Relaxed structures: amorphous SiO2/HfO2 with an oxide layer of 50% B and 50% Ga

Each slab has the added oxide between SiO2 below and HfO2 above. Learned potentials melted, quenched and relaxed it. DFT then relaxed only its middle, for up to 12 steps.

A slab (B4Ga4Hf24O108Si24), relaxed in r2SCAN:
164
Lattice="10.5 0 0 0 10.5 0 0 0 30" pbc="T T F"
O 4.485 0.013 5.396
O 4.401 7.62 5.458
O 4.502 2.638 5.942
O 2.312 8.982 6.036
Si 3.951 9.093 5.995
O 3.802 5.15 6.138
Si 5.057 1.201 6.393
O 6.688 1.162 6.558
Si 4.222 6.594 6.739
O 2.048 3.235 6.77
Si 3.596 3.694 6.786
O 0.42 6.954 7.173
Si 1.615 8.083 7.245
O 8.996 0.065 7.445
O 10.227 4.294 7.395
O 5.656 6.439 7.481
O 4.698 9.013 7.458
O 8.428 6.353 7.671
O 2.917 7.122 7.654
Si 7.608 0.792 7.874
O 4.47 0.941 7.91
Si 0.862 3.185 7.87
Si 9.959 5.845 7.912
O 0.916 9.347 8.046
O 0.477 1.61 8.053
Si 10.395 0.1 8.307
O 4.059 3.789 8.334
Si 6.963 6.134 8.374
Si 5.059 10.08 8.606
O 8.03 2.126 8.745
O 6.933 4.547 8.664
O 6.671 10.283 8.773
O 1.39 3.783 9.297
Si 7.094 3.217 9.501
O 10.18 5.699 9.548
O 6.908 7.111 9.665
O 5.717 2.468 9.78
Si 4.259 3.177 9.818
O 10.099 0.02 9.928
O 4.29 9.581 9.891
O 3.348 1.968 10.39
Si 0.44 4.506 10.38
O 7.582 3.769 10.943
O 4.291 4.374 10.941
O 10.062 3.281 10.998
O 8.523 8.823 11.015
Si 7.298 7.762 11.105
Si 9.9 9.617 11.263
O 0.722 8.655 11.425
Si 4.503 9.205 11.437
O 1.222 5.125 11.618
O 5.962 8.559 11.637
Si 8.716 3.092 11.846
Si 3.388 1.467 11.949
O 3.327 8.158 11.856
O 7.802 6.622 12.093
O 4.253 0.097 12.22
O 8.25 1.593 12.174
O 1.841 1.338 12.313
Si 1.85 8.255 12.494
Si 4.375 4.162 12.574
O 4.185 2.571 12.83
O 9.878 10.369 12.755
Ga 7.381 5.279 13.148
O 8.747 3.988 13.22
Si 1.609 5.318 13.177
O 5.725 4.66 13.256
O 3.159 4.919 13.335
O 1.511 6.94 13.362
Si 8.544 0.857 13.619
Ga 0.986 0.701 13.729
O 1.932 9.427 13.699
O 7.759 9.938 14.015
O 9.91 1.627 14.349
O 0.706 4.561 14.269
O 6.467 8.011 14.352
O 7.452 1.761 14.57
B 6.73 9.372 14.676
Ga 9.875 3.468 14.829
O 7.665 5.96 14.91
B 1.954 8.844 15.015
O 1.945 1.29 15.24
B 6.986 7.098 15.21
O 0.694 8.628 15.443
B 7.297 2.571 15.617
O 3.142 8.631 15.609
O 5.949 9.816 15.72
O 8.254 3.594 15.888
O 4.317 6.143 16.265
O 6.252 2.422 16.504
Si 1.739 2.013 16.624
O 6.799 7.251 16.56
Hf 4.729 8.045 16.598
O 0.557 3.15 16.684
Ga 0.218 7.561 16.789
O 9.904 5.955 16.949
Hf 7.86 5.426 17.06
Hf 6.169 0.58 17.413
O 3.104 2.742 17.369
Hf 3.985 4.718 17.53
O 8.084 0.909 17.692
O 1.465 0.885 17.822
O 9.551 8.67 17.77
O 6.02 4.747 17.885
O 2.148 5.5 17.881
O 1.583 8.173 17.926
O 4.213 10.441 18.142
O 6.415 9.167 18.309
O 8.86 4.189 18.38
Hf 0.403 4.51 18.352
O 4.17 7.695 18.513
Hf 0.513 9.768 18.782
Hf 7.885 2.476 18.912
O 7.588 6.487 18.946
Hf 3.128 1.324 19.146
Hf 8.111 8.453 19.195
O 6.122 1.432 19.359
Hf 2.299 7.03 19.437
O 4.011 5.235 19.676
O 0.463 6.011 19.753
Hf 4.934 9.075 19.808
O 1.397 3.52 19.899
Hf 6.098 5.426 19.909
O 9.389 2.125 19.988
O 9.403 9.922 19.974
O 6.77 3.685 20.327
O 1.168 8.589 20.267
O 1.545 0.813 20.392
O 3.993 2.615 20.421
O 3.947 0.059 20.685
O 6.619 8.46 20.727
O 9.157 7.572 20.908
O 3.591 7.789 21.024
Hf 0.263 2.4 21.326
Hf 5.775 2.158 21.534
Hf 3.046 4.082 21.486
Hf 10.404 6.01 21.75
O 6.338 6.123 21.781
Hf 10.294 9.358 21.792
O 6.49 0.341 21.89
O 1.945 5.711 22.035
Hf 2.848 0.62 22.27
O 10.038 4.045 22.316
O 9.997 0.877 22.412
O 2.096 2.549 22.442
Hf 7.711 7.663 22.351
O 4.73 4.172 22.544
O 7.518 2.752 22.607
O 1.563 9.675 22.573
O 0.476 7.586 22.821
Hf 2.568 7.744 22.825
O 8.653 9.343 22.968
O 4.565 1.363 23.093
O 8.774 6.085 23.057
Hf 8.286 1.001 23.528
O 3.685 9.477 23.525
Hf 5.604 9.928 23.507
Hf 5.372 5.886 23.567
Hf 8.411 4.128 23.742
O 6.17 7.956 23.677
O 3.618 6.617 24.069
O 6.756 4.887 24.541
O 9.009 2.473 24.646
O 6.844 0.309 24.697

A slab (B4Ga4Hf24O108Si24), relaxed in r2SCAN:
164
Lattice="10.5 0 0 0 10.5 0 0 0 29" pbc="T T F"
O 0.985 2.749 5.401
O 1.237 5.369 5.527
O 4.037 5.784 5.599
O 2.121 0.061 5.775
O 10.129 0.573 5.776
O 2.299 7.861 5.753
O 9.185 4.072 5.983
Si 1.067 1.28 6.11
Si 0.334 4.105 6.098
O 6.572 4.59 6.086
Si 2.515 6.272 6.075
O 6.233 7.219 6.146
O 8.583 8.67 6.08
O 7.373 2.01 6.163
Si 5.492 5.781 6.412
Si 7.741 3.559 6.614
Si 1.964 9.177 6.65
O 6.373 9.893 6.62
Si 9.562 9.841 6.688
Si 7.108 8.425 6.779
Si 7.122 0.737 7.178
O 0.416 9.106 7.2
O 8.574 0.166 7.705
O 1.441 1.63 7.679
O 0.587 4.054 7.699
O 2.531 6.176 7.693
O 5.068 5.57 7.973
O 2.905 9.26 7.976
O 3.155 3.699 8.243
O 7.752 3.458 8.27
O 7.347 8.009 8.338
O 6.284 1.317 8.434
Si 1.657 3.068 8.415
Si 3.575 5.255 8.527
Si 6.818 2.585 9.319
Si 2.412 9.661 9.535
O 5.72 3.653 9.752
O 0.79 9.902 9.754
Si 7.416 8.148 9.913
O 1.561 2.731 9.997
O 3.107 0.544 10.115
O 3.772 5.391 10.11
O 8.7 9.084 10.315
O 7.47 6.614 10.446
O 2.73 8.306 10.449
O 6.078 8.808 10.561
O 7.382 1.93 10.702
Si 4.739 4.296 10.847
Si 10.245 9.162 10.771
Si 2.676 1.946 10.908
O 0.251 7.631 10.881
O 3.869 3 11.317
Si 1.772 7.331 11.349
O 1.79 5.725 11.599
O 5.627 5.193 11.88
Si 6.944 6.164 11.911
Si 7.363 1.345 12.224
Si 5.974 8.943 12.196
O 2.027 1.556 12.312
O 10.432 9.795 12.253
O 8.174 5.295 12.493
O 6.69 10.388 12.462
O 8.906 1.289 12.667
O 6.75 7.567 12.734
O 4.528 8.855 12.823
O 1.917 7.72 12.986
O 6.704 2.399 13.266
Si 9.854 0.25 13.428
Ga 1.405 5.827 13.367
B 8.969 4.943 13.495
Si 2.037 1.36 13.922
O 10.144 5.567 13.862
Ga 3.092 8.913 13.867
O 0.463 1.094 14.239
O 2.92 0.108 14.349
O 8.631 3.991 14.428
Si 7.135 3.19 14.614
O 2.484 5.043 14.61
O 9.042 9.893 14.552
O 2.565 2.629 14.737
O 6.013 4.311 14.825
B 2.279 3.77 15.488
O 2.618 8.041 15.502
O 0.49 9.108 15.606
B 1.226 7.989 15.704
B 9.613 9.341 15.666
O 7.516 2.344 15.919
O 0.758 6.726 15.864
Ga 3.063 6.124 15.994
O 7.911 6.225 15.952
O 0.912 3.794 16.067
Hf 9.709 5.406 16.075
Ga 6.202 5.539 16.128
O 4.791 6.737 16.07
O 3.245 4.047 16.612
O 8.922 9.066 16.782
O 6.058 4.028 17.605
O 9.361 3.981 17.562
O 9.544 1.425 17.79
O 5.877 1.457 17.827
O 2.476 1.693 17.814
Hf 0.636 2.683 17.771
O 2.776 6.662 17.77
Hf 7.713 2.597 17.899
O 9.553 6.531 17.855
O 6.151 9.052 17.856
Hf 4.29 2.799 17.963
O 6.26 6.556 17.988
Hf 4.554 7.765 18.011
Hf 7.927 7.87 18.025
O 3.962 9.492 18.949
O 0.983 4.194 19.034
O 0.844 9.636 18.994
Hf 6.009 0.07 19.243
Hf 9.654 0.09 19.338
Hf 2.434 0.263 19.338
O 4.163 4.21 19.355
Hf 6.144 5.176 19.418
Hf 9.584 5.301 19.373
Hf 2.456 5.555 19.389
O 8.088 9.329 19.404
O 7.811 4.055 19.513
O 7.699 1.361 19.683
O 4.293 1.451 19.785
O 0.74 1.571 19.819
O 7.883 6.616 19.841
O 4.37 6.765 19.796
O 0.786 6.558 19.913
O 2.546 0.276 21.46
O 6.055 0.28 21.458
O 9.556 0.279 21.454
O 2.544 5.528 21.462
O 6.053 5.533 21.458
O 9.55 5.532 21.464
O 6.058 8.056 21.648
O 2.549 2.8 21.66
O 6.051 2.804 21.65
O 9.55 2.807 21.652
O 2.559 8.053 21.657
O 9.561 8.054 21.657
Hf 0.797 1.686 21.943
Hf 4.301 1.689 21.945
Hf 7.803 1.688 21.939
Hf 4.308 6.94 21.944
Hf 7.807 6.939 21.944
Hf 0.807 6.937 21.95
Hf 2.549 4.272 23.045
Hf 6.052 4.274 23.039
Hf 9.55 4.272 23.045
Hf 2.559 9.522 23.046
Hf 6.06 9.522 23.04
Hf 9.56 9.525 23.041
O 0.802 0.311 23.415
O 4.304 0.313 23.413
O 7.812 0.313 23.409
O 0.801 5.561 23.422
O 4.3 5.564 23.411
O 7.798 5.565 23.417
O 0.796 3.12 23.472
O 4.303 3.124 23.47
O 7.799 3.123 23.468
O 0.812 8.369 23.477
O 4.314 8.372 23.472
O 7.807 8.373 23.47

A slab (B4Ga4Hf24O108Si24), relaxed in r2SCAN:
164
Lattice="10.5 0 0 0 10.5 0 0 0 29" pbc="T T F"
O 5.09 1.649 5.508
O 2.459 2.173 5.524
O 3.092 10.142 5.491
O 7.808 2.2 5.773
O 2.63 7.328 5.798
Si 3.602 1.123 5.994
O 6.095 4.151 6.035
O 10.441 2.784 6.088
Si 6.279 2.517 6.225
O 2.141 4.635 6.181
O 0.182 6.115 6.244
O 9.418 0.23 6.252
Si 3.26 8.761 6.341
Si 1.507 3.139 6.42
Si 9.194 1.832 6.55
Si 1.749 6.162 6.574
O 4.846 8.746 6.565
O 8.343 5.433 6.681
O 9.32 8.074 6.808
Si 6.777 5.261 7.025
O 6.265 6.781 6.98
O 7.219 9.412 7.103
Si 9.443 6.507 7.18
Si 8.832 9.543 7.204
Si 6.088 8.315 7.471
O 3.617 1.126 7.624
O 6.202 2.205 7.824
O 2.619 8.9 7.819
O 1.699 2.822 8.015
O 8.988 1.961 8.175
O 1.749 6.509 8.181
O 6.53 4.688 8.525
Si 3.077 2.262 8.652
O 9.324 9.931 8.703
O 4.138 3.494 8.752
O 9.465 6.393 8.811
Si 5.746 3.326 8.902
Si 2.61 7.685 8.893
O 5.972 8.357 9.103
O 3.969 6.852 9.207
Si 9.261 0.905 9.41
Si 5.447 7.143 10.043
O 3.014 1.559 10.07
O 6.939 6.406 10.147
O 1.817 8.282 10.139
O 0.156 1.25 10.188
Si 8.571 6.415 10.199
O 6.069 2.89 10.387
O 8.143 0.909 10.613
O 9.09 7.561 11.288
O 9.06 5.317 11.355
Si 3.236 1.085 11.573
O 5.006 7.22 11.595
Si 1.916 8.969 11.575
O 3.227 9.961 11.594
Si 0.44 0.987 11.778
O 0.627 9.878 11.943
Si 5.723 2.924 11.955
B 9.327 6.463 12.148
Si 8.163 1.22 12.224
O 4.515 1.823 12.242
O 1.861 1.616 12.326
O 5.246 4.352 12.454
O 9.704 1.618 12.593
O 7.093 2.37 12.622
O 2.004 7.701 12.559
Ga 5.057 6.059 12.964
O 7.826 10.457 13.19
O 9.688 6.532 13.428
O 2.761 3.717 13.908
Si 2.184 7.173 14.045
O 3.425 0.288 14.2
O 3.807 6.899 14.245
O 1.593 5.7 14.392
Ga 3.007 2.047 14.506
O 6.085 5.925 14.549
O 5.686 8.915 14.613
B 2.366 4.627 14.801
Hf 7.549 9.938 15.014
Si 4.609 10.107 15.026
O 0.225 0.057 15.098
Ga 9.235 6.385 15.147
O 1.601 8.193 15.12
O 5.769 0.744 15.329
O 6.329 3.131 15.413
O 8.784 8.326 15.383
O 8.251 4.936 15.509
Si 6.672 4.709 15.555
O 1.571 1.987 15.803
B 0.942 0.794 15.927
B 5.515 2.073 16.026
O 4.106 2.314 16.049
Hf 5.08 7.212 15.987
O 2.696 4.608 16.158
Hf 0.058 8.839 16.239
O 8.308 0.727 16.287
O 3.962 9.339 16.311
O 10.422 6.619 16.601
O 5.838 5.273 16.872
O 1.148 0.167 17.226
O 6.379 8.072 17.162
O 6.022 1.859 17.411
Ga 7.928 2.089 17.414
Hf 1.832 6.007 17.406
Hf 2.647 2.777 17.649
O 3.859 7.057 17.649
O 1.418 8.039 17.68
O 0.86 4.18 17.822
O 7.942 3.871 18.03
Hf 2.856 9.454 18.011
O 3.552 0.953 18.301
O 9.673 9.243 18.272
O 3.978 3.853 18.536
O 9.254 1.948 18.762
Hf 5.937 4.203 18.759
Hf 9.811 4.08 19.05
Hf 5.668 7.827 18.983
Hf 0.118 0.548 19.071
Hf 5.406 0.663 19.109
O 9.283 5.957 19.246
Hf 10.409 7.561 19.15
O 4.279 9.274 19.304
O 1.377 2.171 19.359
O 1.475 6.179 19.414
O 6.378 5.988 19.535
O 6.697 9.559 19.499
O 1.439 9.521 19.618
O 6.429 2.374 19.662
O 0.161 0.695 21.164
O 5.41 0.69 21.176
O 0.156 4.19 21.165
O 5.406 4.184 21.178
O 0.158 7.692 21.166
O 5.407 7.681 21.177
O 2.69 0.689 21.36
O 7.938 0.687 21.37
O 2.686 4.194 21.362
O 7.933 4.185 21.378
O 2.687 7.692 21.362
O 7.936 7.687 21.373
Hf 1.572 2.441 21.643
Hf 1.571 5.942 21.646
Hf 1.573 9.441 21.646
Hf 6.821 2.435 21.665
Hf 6.821 5.936 21.664
Hf 6.824 9.437 21.66
Hf 4.156 0.688 22.757
Hf 9.413 0.688 22.755
Hf 4.154 4.189 22.758
Hf 9.413 4.186 22.757
Hf 4.155 7.688 22.758
Hf 9.411 7.688 22.756
O 0.208 2.441 23.122
O 5.451 2.435 23.137
O 0.207 5.939 23.123
O 5.452 5.933 23.137
O 0.207 9.443 23.121
O 5.451 9.437 23.127
O 3.009 2.44 23.173
O 8.266 2.435 23.19
O 3.009 5.942 23.178
O 8.267 5.939 23.186
O 3.008 9.44 23.18
O 8.265 9.439 23.186

A slab (B4Ga4Hf24O108Si24), relaxed in r2SCAN:
164
Lattice="10.5 0 0 0 10.5 0 0 0 29" pbc="T T F"
O 4.387 8.602 5.429
O 2.157 7.042 5.569
O 7.006 9.18 5.594
O 1.742 9.541 5.647
O 4.971 0.527 5.839
O 9.665 8.575 5.857
Si 2.89 8.423 6.005
Si 5.517 9.542 6.146
O 10.315 5.756 6.249
O 5.868 2.868 6.284
O 2.182 4.626 6.309
O 10.125 0.453 6.377
O 7.888 6.806 6.353
Si 8.16 8.385 6.428
O 8.047 4.34 6.453
Si 1.388 6 6.546
Si 0.329 9.527 6.467
O 3.144 2.26 6.592
Si 4.702 1.822 6.75
O 0.4 2.81 6.767
Si 8.85 5.644 6.918
Si 1.938 3.24 7.072
Si 7.188 3.207 7.175
Si 9.874 1.693 7.349
O 8.286 2.009 7.331
O 3.113 8.473 7.622
O 5.635 9.435 7.759
O 8.072 8.752 8.022
O 0.643 9.047 8.005
O 1.496 6.551 8.078
O 4.987 1.571 8.343
O 8.966 5.626 8.541
Si 1.843 8.073 8.546
O 6.578 3.609 8.645
O 1.97 3.516 8.656
O 10.328 1.296 8.833
Si 6.776 9.222 8.886
Si 5.494 2.676 9.449
O 7.293 10.483 9.769
O 6.06 8.195 9.921
O 4.184 3.398 10.047
O 9.755 3.448 10.127
Si 2.583 3.523 10.123
Si 9.185 5.002 10.054
O 2.085 8.339 10.104
Si 0.106 2.048 10.249
O 10.362 5.957 10.652
O 6.186 2.07 10.777
O 1.646 2.348 10.754
O 2.326 4.933 10.836
O 7.875 5.072 11.007
Si 6.764 0.63 11.172
O 10.179 0.905 11.296
Si 5.56 8.515 11.428
Si 1.105 5.639 11.615
Si 2.471 8.226 11.674
O 5.608 10.12 11.707
O 4.074 8.023 11.766
O 9.034 8.974 12.1
O 7.897 0.764 12.317
O 1.708 6.96 12.292
Si 9.366 0.061 12.369
O 6.664 7.784 12.358
O 1.945 9.447 12.589
Ga 7.484 5.238 12.738
O 0.593 4.7 12.804
Si 8.059 8.149 13.098
O 8.724 6.683 13.431
O 10.246 10.468 13.732
O 6.072 5.586 13.776
O 1.221 2.629 14.038
Si 1.232 9.827 14.005
O 8.361 4.137 14.093
Si 1.245 4.25 14.214
O 6.872 2.271 14.367
O 7.626 9.047 14.394
O 2.764 4.742 14.508
O 2.109 0.503 14.666
B 7.866 3.064 14.862
B 1.71 1.769 14.974
Ga 9.222 5.611 14.993
O 1.169 8.597 15.086
B 6.464 9.405 15.093
O 5.973 0.167 15.159
B 6.023 1.545 15.195
Ga 6.33 6.524 15.274
O 0.34 4.97 15.355
O 5.707 8.344 15.607
O 5.214 2.237 16.041
O 8.063 6.566 16.044
O 8.391 2.845 16.086
Ga 3.356 5.34 16.055
O 1.785 2.184 16.25
O 5.007 6.02 16.425
Hf 1.283 8.129 17.001
O 2.817 6.753 17.179
O 10.345 6.735 17.445
O 7.386 9.576 17.409
O 3.218 4.201 17.584
Hf 4.71 7.846 17.58
O 3.055 9.225 17.57
O 10.205 9.275 17.572
Hf 8.524 7.845 17.744
O 6.743 4.288 17.78
Hf 5.058 2.988 17.874
O 10.293 3.715 17.985
Hf 1.655 2.781 18.068
Hf 8.339 2.906 18.08
O 6.603 7.27 18.101
O 6.49 1.782 18.524
O 3.603 1.772 18.6
O 1.252 1.069 18.925
O 8.839 1.158 18.951
Hf 6.972 10.423 19.075
Hf 10.284 5.41 19.203
Hf 3.104 10.426 19.203
Hf 3.074 5.489 19.329
Hf 6.635 5.586 19.292
O 8.568 6.487 19.293
O 4.641 6.713 19.282
Hf 10.261 10.291 19.29
O 5.033 9.553 19.369
O 1.432 6.507 19.487
O 4.967 4.141 19.704
O 8.522 9.139 19.723
O 1.613 3.968 19.765
O 8.418 4.056 19.765
O 1.51 9.238 19.782
O 3.243 5.189 21.38
O 6.745 5.185 21.379
O 10.242 5.188 21.379
O 3.25 10.434 21.375
O 6.744 10.437 21.378
O 10.251 10.439 21.375
O 3.246 2.66 21.566
O 6.741 2.66 21.57
O 10.243 2.663 21.573
O 3.244 7.909 21.576
O 6.748 7.907 21.567
O 10.24 7.911 21.573
Hf 1.494 3.778 21.859
Hf 4.993 3.78 21.861
Hf 8.492 3.777 21.861
Hf 1.493 9.025 21.858
Hf 4.997 9.025 21.86
Hf 8.493 9.027 21.858
Hf 3.246 1.19 22.957
Hf 6.743 1.192 22.961
Hf 10.245 1.19 22.959
Hf 3.241 6.439 22.966
Hf 6.744 6.441 22.963
Hf 10.239 6.44 22.964
O 1.491 5.144 23.335
O 4.99 5.147 23.336
O 8.491 5.147 23.334
O 1.498 10.394 23.33
O 4.997 10.397 23.332
O 8.498 10.4 23.326
O 1.498 2.336 23.382
O 4.991 2.341 23.389
O 8.492 2.34 23.388
O 1.487 7.586 23.388
O 4.996 7.589 23.387
O 8.49 7.592 23.394

A slab (B4Ga4Hf24O108Si24), relaxed in r2SCAN:
164
Lattice="10.5 0 0 0 10.5 0 0 0 28" pbc="T T F"
O 1.002 2.716 5.02
O 2.278 7.878 5.042
O 2.104 0.169 5.083
O 9.487 4.816 5.137
O 1.642 5.239 5.149
O 3.65 2.209 5.285
O 10.461 9.365 5.345
Si 2.14 1.703 5.635
Si 0.465 4.179 5.562
Si 1.547 9.244 5.624
O 4.192 6.049 5.727
Si 2.596 6.413 5.747
O 9.032 7.354 5.728
O 7.857 9.764 5.691
O 6.905 5.936 5.785
O 5.622 3.816 5.884
Si 8.516 5.862 5.998
O 6.033 1.217 6.057
Si 4.952 2.414 6.233
Si 9.152 8.893 6.156
Si 5.515 5.344 6.4
Si 6.982 0.121 6.759
O 0.287 3.91 7.152
O 1.738 9.137 7.227
O 2.01 1.713 7.271
O 2.138 6.531 7.302
O 8.753 5.523 7.562
O 6.092 9.52 7.589
O 8.085 0.843 7.743
O 4.447 2.524 7.784
O 9.304 9.105 7.792
O 5.449 5.414 8.036
Si 2.284 7.912 8.124
O 3.814 0.083 8.151
Si 3.244 1.565 8.313
Si 9.769 4.477 8.253
O 3.886 8.082 8.373
Si 4.805 9.402 8.56
Si 8.889 10.338 8.745
O 8.967 3.35 9.09
O 0.164 5.343 9.282
O 10.115 0.537 9.527
Si 5.487 5.151 9.633
O 2.799 2.092 9.744
O 1.706 7.894 9.671
O 7.903 9.743 9.863
O 6.97 4.659 10.062
O 5.291 9.524 10.095
O 4.281 4.197 10.157
O 5.288 6.532 10.433
Si 8.237 3.769 10.49
Si 3.08 3.316 10.775
Si 0.375 5.062 10.849
Si 6.705 9.492 10.886
O 1.692 4.136 11.039
Si 10.456 0.124 11.076
O 10.365 9.003 11.127
Si 1.097 7.955 11.2
O 7.619 2.551 11.312
O 9.459 4.418 11.389
O 1.381 0.655 11.535
O 0.583 6.463 11.615
O 6.911 8.105 11.671
O 6.709 0.204 11.944
Si 5.769 6.977 11.908
O 9.337 0.738 12.057
O 3.487 2.638 12.187
Si 7.853 1.297 12.265
O 1.91 8.432 12.538
Ga 2.601 1.196 12.7
O 4.536 7.584 12.708
O 6.385 5.722 12.778
O 7.62 1.629 13.826
O 2.735 0.321 14.213
O 2.736 5.765 14.153
Si 6.864 5.628 14.327
Ga 4.098 6.996 14.332
O 8.456 5.87 14.351
Hf 1.817 9.072 14.393
B 7.256 0.517 14.544
B 2.288 4.637 14.668
O 8.162 9.999 14.748
O 0.069 10.052 14.733
O 3.211 3.606 14.927
Ga 10.131 5.829 14.899
O 0.917 4.42 15.005
O 6.032 0.441 15.123
O 6.385 4.3 15.121
O 5.94 6.876 15.052
O 0.482 7.425 15.23
B 9.39 9.928 15.336
O 3.324 8.202 15.475
B 3.332 2.797 15.978
O 4.538 2.405 16.568
O 2.244 2.524 16.797
O 9.381 9.736 16.75
O 9.903 5.571 16.857
Hf 5.913 0.619 17.039
O 4.668 5.607 17.029
O 7.179 2.218 17.066
Hf 6.012 4.021 17.059
O 7.22 5.767 17.074
Hf 5.88 7.296 17.105
O 6.643 9.196 17.131
O 10.213 2.025 17.201
O 1.897 5.663 17.193
Hf 0.672 7.331 17.231
O 1.476 9.305 17.169
Hf 0.617 3.887 17.281
Ga 0.333 0.296 17.647
O 4.228 0.338 18.178
O 9.566 7.568 18.45
O 4.295 7.682 18.378
Hf 3.336 5.691 18.534
Hf 8.521 5.705 18.541
Hf 2.994 9.226 18.541
Hf 8.235 9.236 18.493
Hf 3.27 2.225 18.575
Hf 8.56 2.167 18.567
O 4.404 3.849 18.727
O 9.642 3.956 18.724
O 7.013 0.489 18.942
O 7.129 4.001 18.939
O 9.52 0.331 18.992
O 1.804 0.573 18.98
O 1.831 3.833 18.977
O 7.058 7.429 18.974
O 1.853 7.461 19.009
O 2.961 2.215 20.64
O 8.208 2.211 20.628
O 2.964 5.712 20.646
O 8.211 5.717 20.63
O 2.961 9.207 20.639
O 8.209 9.209 20.634
O 0.436 2.213 20.829
O 5.681 2.203 20.828
O 0.437 5.71 20.834
O 5.686 5.706 20.837
O 0.436 9.211 20.828
O 5.685 9.204 20.834
Hf 1.552 0.46 21.119
Hf 6.798 0.456 21.117
Hf 1.554 3.961 21.128
Hf 6.797 3.955 21.112
Hf 1.555 7.46 21.125
Hf 6.803 7.456 21.122
Hf 4.217 2.202 22.224
Hf 9.464 2.21 22.213
Hf 4.22 5.703 22.23
Hf 9.464 5.71 22.216
Hf 4.217 9.202 22.225
Hf 9.467 9.21 22.216
O 0.114 0.46 22.642
O 2.925 0.459 22.591
O 5.368 0.452 22.65
O 8.173 0.466 22.586
O 5.368 3.95 22.647
O 0.112 3.959 22.649
O 2.925 3.955 22.603
O 8.172 3.962 22.579
O 0.114 7.462 22.643
O 2.925 7.462 22.602
O 8.174 7.461 22.596
O 5.368 7.452 22.652

A slab (B4Ga4Hf24O108Si24), relaxed in r2SCAN:
164
Lattice="10.5 0 0 0 10.5 0 0 0 29" pbc="T T F"
O 3.56 4.599 5.384
O 1.228 3.155 5.587
O 6.222 5.467 5.638
O 5.62 2.829 5.71
O 1.014 5.761 5.737
O 0.452 0.403 5.981
Si 5.069 4.354 6.03
Si 2.032 4.522 6.036
O 6.392 0.08 6.095
O 8.871 6.285 6.052
O 6.923 8.059 6.159
O 0.21 8.219 6.242
Si 7.275 6.494 6.393
Si 0.953 1.858 6.548
Si 10.4 6.647 6.538
Si 6.131 1.59 6.662
Si 10.399 9.663 6.914
Si 7.186 9.444 6.974
O 8.786 9.761 7.084
O 2.431 1.623 7.157
O 7.603 1.926 7.221
O 10.278 2.245 7.602
O 4.848 4.446 7.637
O 2.263 4.556 7.648
O 5.017 1.381 7.816
O 8.531 4.134 7.977
O 7.056 6.276 7.985
Si 8.781 2.547 8.109
O 0.083 6.417 8.148
Si 3.51 1.493 8.35
O 0.661 9.747 8.36
O 6.623 9.384 8.509
Si 3.548 4.322 8.606
Si 7.683 5.137 8.915
O 3.064 0.186 9.159
O 3.448 2.837 9.254
O 8.594 1.99 9.616
Si 1.639 10.033 9.607
Si 10.225 6.457 9.722
O 6.592 4.331 9.776
O 3.628 5.309 9.899
O 8.747 5.824 9.918
Si 6.455 9.3 10.119
O 0.701 0.593 10.332
O 0.787 5.554 10.494
O 10.229 7.892 10.489
O 6.902 7.834 10.645
O 4.924 9.458 10.598
O 0.362 3.103 10.742
O 2.294 8.979 10.693
O 7.278 0.053 10.771
Si 7.958 1.484 11.009
Si 0.301 1.665 11.402
Si 6.462 4.123 11.384
Si 3.663 5.017 11.521
Si 3.608 9.552 11.5
Si 0.777 4.414 11.637
O 7.101 2.66 11.701
O 4.917 4.03 11.807
O 3.313 0.609 11.928
O 9.282 1.286 12.024
O 7.134 5.442 12.039
O 2.343 4.281 12.056
Si 7.2 7.075 12.066
Si 10.155 8.001 12.147
O 3.877 6.368 12.387
O 8.607 7.633 12.56
O 0.072 9.496 12.57
O 1.259 1.599 12.69
B 2.451 1.013 12.923
O 10.261 4.343 12.866
O 0.47 6.916 12.967
O 3.867 8.871 12.978
O 6.104 7.522 13.152
Si 4.525 7.422 13.421
O 6.536 10.409 13.588
Ga 9.671 0.072 13.66
Ga 10.005 5.714 14.032
O 2.811 0.781 14.208
Hf 4.899 0.362 14.659
O 8.542 9.671 14.709
B 7.25 10.047 14.711
O 10.452 1.164 14.93
O 5.102 2.206 15.005
O 8.451 5.549 15.028
O 4.377 7.317 15.025
O 0.731 5.949 15.403
O 5.027 5.197 15.816
O 1.077 9.134 15.928
O 6.519 10.156 15.892
Hf 1.845 0.387 16.016
B 4.973 6.54 16.035
B 9.768 1.281 16.152
O 2.66 3.389 16.186
O 3.823 10.196 16.251
O 8.486 1.477 16.397
Ga 0.675 7.471 16.433
Hf 4.62 3.422 16.499
Hf 1.333 4.65 16.942
Hf 8.418 5.216 16.918
O 9.93 4.07 16.974
O 0.191 1.051 17.158
O 5.486 7.079 17.179
O 9.525 6.963 17.407
O 1.996 6.604 17.48
O 5.68 1.643 17.614
Hf 7.435 0.432 17.799
O 2.543 1.073 17.848
O 6.928 4.142 17.944
Hf 4.308 0.065 18.213
O 4.2 3.566 18.525
O 6.132 9.556 18.54
O 8.936 9.768 18.608
Ga 0.11 0.106 18.758
O 1.528 4.135 18.808
O 0.832 8.927 18.893
O 3.745 8.86 18.988
Hf 5.651 7.659 19.093
Hf 2.426 2.532 19.323
Hf 6.007 2.914 19.258
Hf 2.31 7.46 19.286
Hf 9.453 7.829 19.271
O 7.419 1.48 19.543
O 7.574 6.975 19.55
O 0.758 1.376 19.82
O 4.211 1.365 19.813
O 4.103 6.505 19.769
O 0.49 6.632 19.831
O 2.348 2.626 21.412
O 5.85 2.629 21.409
O 9.342 2.632 21.413
O 2.364 7.875 21.405
O 5.857 7.878 21.405
O 9.35 7.88 21.412
O 2.353 0.1 21.601
O 5.857 0.103 21.6
O 9.355 0.102 21.603
O 2.356 5.348 21.605
O 5.856 5.35 21.607
O 9.356 5.354 21.615
Hf 0.604 1.216 21.894
Hf 4.104 1.217 21.89
Hf 7.604 1.221 21.892
Hf 0.608 6.463 21.895
Hf 4.108 6.466 21.891
Hf 7.604 6.469 21.897
Hf 2.354 3.879 22.997
Hf 5.853 3.88 22.997
Hf 9.352 3.88 23.002
Hf 2.358 9.128 22.99
Hf 5.857 9.131 22.989
Hf 9.355 9.132 22.995
O 0.598 2.584 23.368
O 4.103 2.586 23.364
O 7.597 2.587 23.37
O 0.608 5.026 23.427
O 4.102 5.029 23.423
O 7.603 5.03 23.427
O 0.613 7.834 23.361
O 4.112 7.836 23.363
O 7.602 7.839 23.369
O 0.606 10.275 23.42
O 4.105 10.279 23.415
O 7.607 10.281 23.417
